Relaxed surfaces of TcW4P5 (P-6m2)

Miller indices refer to the conventional cell with roughly a = 3.2 Å, c = 15.8 Å. A slab's termination, or an adsorbate's site, needn't be the most stable one. Unless it was free, the lattice is the bulk crystal's, which may come from another functional.

A (10-13) slab (15 P, 3 Tc and 12 W atoms), relaxed in RPBE with the first 12 atoms held:
30
Lattice="3.2691 0 0 1.6346 18.0371 0 0 0 21.8445" pbc="T T F"
P 3.269 13.561 9.479
P 3.269 2.411 9.946
W 1.635 4.268 9.868
W 3.269 11.284 10.404
P 1.635 9.405 10.47
W 3.269 0.087 10.846
P 3.269 16.292 10.937
W 1.635 7.104 11.382
P 3.269 5.241 11.457
Tc 3.269 14.038 11.873
P 1.635 12.227 11.977
W 3.269 2.934 12.365
P 1.634 3.481 7.396
W 3.269 5.3 7.714
P 3.269 10.54 7.898
W 1.635 12.338 8.224
P 1.634 17.467 8.363
W 1.635 1.262 8.58
P 1.635 6.587 8.911
W 3.269 8.347 9.033
Tc 1.634 15.312 9.522
P 1.634 1.102 12.677
W 1.635 9.94 12.89
P 3.269 8.079 13.19
W 3.269 16.796 13.203
W 3.269 5.735 13.714
P 1.635 15.156 13.84
P 1.634 3.988 14.04
Tc 1.634 12.81 14.111
P 3.269 11.099 14.487

A (10-13) slab (15 P, 3 Tc and 12 W atoms), relaxed in RPBE with the first 16 atoms held:
30
Lattice="3.2691 0 0 1.6346 18.0371 0 0 0 21.8445" pbc="T T F"
P 1.634 3.481 6.146
W 3.269 5.3 6.464
P 3.269 10.54 6.648
W 1.635 12.338 6.974
P 1.634 17.467 7.113
W 1.635 1.262 7.33
P 1.635 6.587 7.661
W 3.269 8.347 7.783
P 3.269 13.561 8.229
Tc 1.634 15.312 8.272
W 1.635 4.268 8.618
P 3.269 2.411 8.696
P 1.635 9.405 9.22
W 3.269 11.284 9.154
W 3.269 0.087 9.596
P 3.269 16.292 9.687
W 1.635 7.129 10.127
P 3.269 5.283 10.175
Tc 3.269 14.031 10.62
P 1.635 12.311 10.673
W 3.269 2.967 11.109
P 1.634 1.125 11.428
W 1.635 9.986 11.614
P 3.269 8.124 11.944
W 3.269 16.814 11.95
W 3.269 5.772 12.439
P 1.635 15.188 12.615
P 1.634 4.025 12.772
Tc 1.634 12.834 12.834
P 3.269 11.13 13.209

A (10-13) slab (15 P, 3 Tc and 12 W atoms), relaxed in RPBE with the first 16 atoms held:
30
Lattice="3.2691 0 0 1.6346 18.0371 0 0 0 21.8445" pbc="T T F"
P 3.269 11.099 6.107
Tc 1.634 12.81 6.483
P 1.634 3.988 6.555
P 1.635 15.156 6.755
W 3.269 5.735 6.88
P 3.269 8.079 7.404
W 3.269 16.796 7.392
W 1.635 9.94 7.704
P 1.634 1.102 7.918
W 3.269 2.934 8.229
P 1.635 12.227 8.618
Tc 3.269 14.038 8.721
P 3.269 5.241 9.137
W 1.635 7.104 9.213
W 3.269 0.087 9.749
P 3.269 16.292 9.657
P 1.634 9.384 10.067
W 3.269 11.257 10.236
P 3.269 2.367 10.593
W 1.634 4.248 10.757
P 3.269 13.619 11.135
Tc 1.634 15.343 11.089
W 3.269 8.35 11.541
P 1.635 6.593 11.687
W 1.635 1.273 12.005
P 1.635 17.485 12.239
W 1.635 12.333 12.356
P 3.269 10.528 12.709
W 3.269 5.286 12.87
P 1.634 3.465 13.21

A (10-13) slab with N added as an adsorbate (1 N, 30 P, 6 Tc and 24 W atoms), relaxed in RPBE with the first 32 atoms held:
61
Lattice="6.5382 0 0 1.6346 18.0371 0 0 0 21.8445" pbc="T T F"
P 1.634 3.481 6.146
P 4.903 3.481 6.146
W 3.269 5.3 6.464
W 6.538 5.3 6.464
P 3.269 10.54 6.648
P 6.538 10.54 6.648
W 1.635 12.338 6.974
W 4.904 12.338 6.974
P 1.634 17.467 7.113
P 4.904 17.467 7.113
W 1.635 1.262 7.33
W 4.904 1.262 7.33
P 1.635 6.587 7.661
P 4.904 6.587 7.661
W 3.269 8.347 7.783
W 6.538 8.347 7.783
P 3.269 13.561 8.229
P 6.538 13.561 8.229
Tc 1.634 15.312 8.272
Tc 4.903 15.312 8.272
W 1.635 4.268 8.618
W 4.904 4.268 8.618
P 3.269 2.411 8.696
P 6.538 2.411 8.696
P 1.635 9.405 9.22
P 4.904 9.405 9.22
W 3.269 11.284 9.154
W 6.538 11.284 9.154
W 3.269 0.087 9.596
W 6.538 0.087 9.596
P 3.269 16.292 9.687
P 6.538 16.292 9.687
W 1.634 7.126 10.121
W 4.904 7.123 10.126
P 3.26 5.266 10.209
P 6.547 5.266 10.209
Tc 3.269 14.033 10.625
Tc 6.538 14.028 10.622
P 1.635 12.313 10.669
P 4.903 12.311 10.671
W 3.367 2.965 11.115
W 6.441 2.965 11.115
P 1.634 1.161 11.403
P 4.904 1.088 11.451
W 1.634 9.979 11.601
W 4.905 9.987 11.609
P 3.281 8.106 11.85
P 6.527 8.105 11.85
W 3.267 16.832 11.946
W 6.541 16.79 11.956
W 3.088 5.774 12.586
W 6.719 5.773 12.586
P 1.653 15.183 12.613
P 4.886 15.187 12.615
P 1.634 3.55 12.73
Tc 1.641 12.824 12.832
Tc 4.898 12.83 12.833
P 4.903 4.128 12.912
P 3.272 11.129 13.203
P 6.536 11.135 13.201
N 1.636 6.212 13.74

A (10-13) slab with N added as an adsorbate (1 N, 30 P, 6 Tc and 24 W atoms), relaxed in RPBE with the first 32 atoms held:
61
Lattice="6.5382 0 0 1.6346 18.0371 0 0 0 21.8445" pbc="T T F"
P 1.634 3.481 6.146
P 4.903 3.481 6.146
W 3.269 5.3 6.464
W 6.538 5.3 6.464
P 3.269 10.54 6.648
P 6.538 10.54 6.648
W 1.635 12.338 6.974
W 4.904 12.338 6.974
P 1.634 17.467 7.113
P 4.904 17.467 7.113
W 1.635 1.262 7.33
W 4.904 1.262 7.33
P 1.635 6.587 7.661
P 4.904 6.587 7.661
W 3.269 8.347 7.783
W 6.538 8.347 7.783
P 3.269 13.561 8.229
P 6.538 13.561 8.229
Tc 1.634 15.312 8.272
Tc 4.903 15.312 8.272
W 1.635 4.268 8.618
W 4.904 4.268 8.618
P 3.269 2.411 8.696
P 6.538 2.411 8.696
P 1.635 9.405 9.22
P 4.904 9.405 9.22
W 3.269 11.284 9.154
W 6.538 11.284 9.154
W 3.269 0.087 9.596
W 6.538 0.087 9.596
P 3.269 16.292 9.687
P 6.538 16.292 9.687
W 1.634 7.133 10.129
W 4.904 7.131 10.113
P 3.27 5.283 10.184
P 6.537 5.282 10.184
Tc 3.259 14.033 10.622
Tc 6.548 14.031 10.621
P 1.635 12.306 10.67
P 4.904 12.33 10.667
W 3.327 2.967 11.126
W 6.481 2.965 11.126
P 1.635 1.132 11.416
P 4.903 1.088 11.433
W 1.635 9.976 11.6
W 4.904 9.991 11.611
P 3.31 8.112 11.938
P 6.498 8.111 11.938
W 3.286 16.811 11.952
W 6.52 16.787 11.958
W 3.308 5.754 12.481
W 6.5 5.753 12.481
P 1.648 15.183 12.607
P 4.889 15.179 12.65
P 4.903 4.011 12.821
Tc 1.638 12.826 12.831
Tc 4.9 12.825 12.833
P 1.635 3.472 12.868
P 3.267 11.12 13.196
P 6.54 11.123 13.192
N 1.635 5.228 13.422

A (10-13) slab with N added as an adsorbate (1 N, 30 P, 6 Tc and 24 W atoms), relaxed in RPBE with the first 32 atoms held:
61
Lattice="6.5382 0 0 1.6346 18.0371 0 0 0 21.8445" pbc="T T F"
P 3.269 11.099 6.107
P 6.538 11.099 6.107
Tc 1.634 12.81 6.483
Tc 4.903 12.81 6.483
P 1.634 3.988 6.555
P 4.903 3.988 6.555
P 1.635 15.156 6.755
P 4.904 15.156 6.755
W 3.269 5.735 6.88
W 6.538 5.735 6.88
P 3.269 8.079 7.404
P 6.538 8.079 7.404
W 3.269 16.796 7.392
W 6.538 16.796 7.392
W 1.635 9.94 7.704
W 4.904 9.94 7.704
P 1.634 1.102 7.918
P 4.903 1.102 7.918
W 3.269 2.934 8.229
W 6.538 2.934 8.229
P 1.635 12.227 8.618
P 4.904 12.227 8.618
Tc 3.269 14.038 8.721
Tc 6.538 14.038 8.721
P 3.269 5.241 9.137
P 6.538 5.241 9.137
W 1.635 7.104 9.213
W 4.904 7.104 9.213
W 3.269 0.087 9.749
W 6.538 0.087 9.749
P 3.269 16.292 9.657
P 6.538 16.292 9.657
P 1.631 9.378 10.067
P 4.907 9.378 10.067
W 3.269 11.245 10.228
W 6.538 11.254 10.234
P 3.269 2.349 10.594
P 6.538 2.38 10.588
W 1.668 4.21 10.692
W 4.87 4.21 10.693
P 3.272 13.608 11.132
P 6.535 13.608 11.134
Tc 1.635 15.333 11.081
Tc 4.903 15.341 11.088
W 3.269 8.321 11.523
W 6.539 8.374 11.532
P 1.615 6.556 11.676
P 4.923 6.556 11.675
W 1.628 1.263 12
W 4.911 1.263 12.001
P 1.635 17.474 12.228
P 4.904 17.482 12.244
W 1.639 12.328 12.358
W 4.899 12.325 12.361
P 3.267 10.509 12.694
P 6.539 10.529 12.712
W 3.269 5.275 12.894
P 1.637 3.481 13.166
P 4.9 3.48 13.166
W 6.538 5.391 13.207
N 6.543 5.984 14.827

A (10-13) slab (30 P, 6 Tc and 24 W atoms), relaxed in RPBE with the first 32 atoms held:
60
Lattice="6.5382 0 0 1.6346 18.0371 0 0 0 21.8445" pbc="T T F"
P 1.634 3.481 6.146
P 4.903 3.481 6.146
W 3.269 5.3 6.464
W 6.538 5.3 6.464
P 3.269 10.54 6.648
P 6.538 10.54 6.648
W 1.635 12.338 6.974
W 4.904 12.338 6.974
P 1.634 17.467 7.113
P 4.904 17.467 7.113
W 1.635 1.262 7.33
W 4.904 1.262 7.33
P 1.635 6.587 7.661
P 4.904 6.587 7.661
W 3.269 8.347 7.783
W 6.538 8.347 7.783
P 3.269 13.561 8.229
P 6.538 13.561 8.229
Tc 1.634 15.312 8.272
Tc 4.903 15.312 8.272
W 1.635 4.268 8.618
W 4.904 4.268 8.618
P 3.269 2.411 8.696
P 6.538 2.411 8.696
P 1.635 9.405 9.22
P 4.904 9.405 9.22
W 3.269 11.284 9.154
W 6.538 11.284 9.154
W 3.269 0.087 9.596
W 6.538 0.087 9.596
P 3.269 16.292 9.687
P 6.538 16.292 9.687
W 1.637 7.13 10.125
W 4.901 7.13 10.127
P 3.27 5.28 10.175
P 6.538 5.286 10.172
Tc 3.3 14.033 10.623
Tc 6.507 14.033 10.622
P 1.635 12.332 10.683
P 4.903 12.295 10.666
W 3.271 2.956 11.108
W 6.537 2.977 11.11
P 1.633 1.118 11.426
P 4.905 1.115 11.428
W 1.636 9.993 11.609
W 4.902 9.986 11.617
P 3.266 8.121 11.945
P 6.541 8.125 11.942
W 3.107 16.807 11.944
W 6.703 16.806 11.946
W 3.269 5.767 12.438
W 6.537 5.772 12.436
P 4.904 15.211 12.472
P 1.635 4.025 12.766
P 4.902 4.024 12.771
Tc 4.904 12.845 12.82
P 1.637 15.172 12.847
Tc 1.634 12.826 12.856
P 3.275 11.134 13.202
P 6.532 11.132 13.202
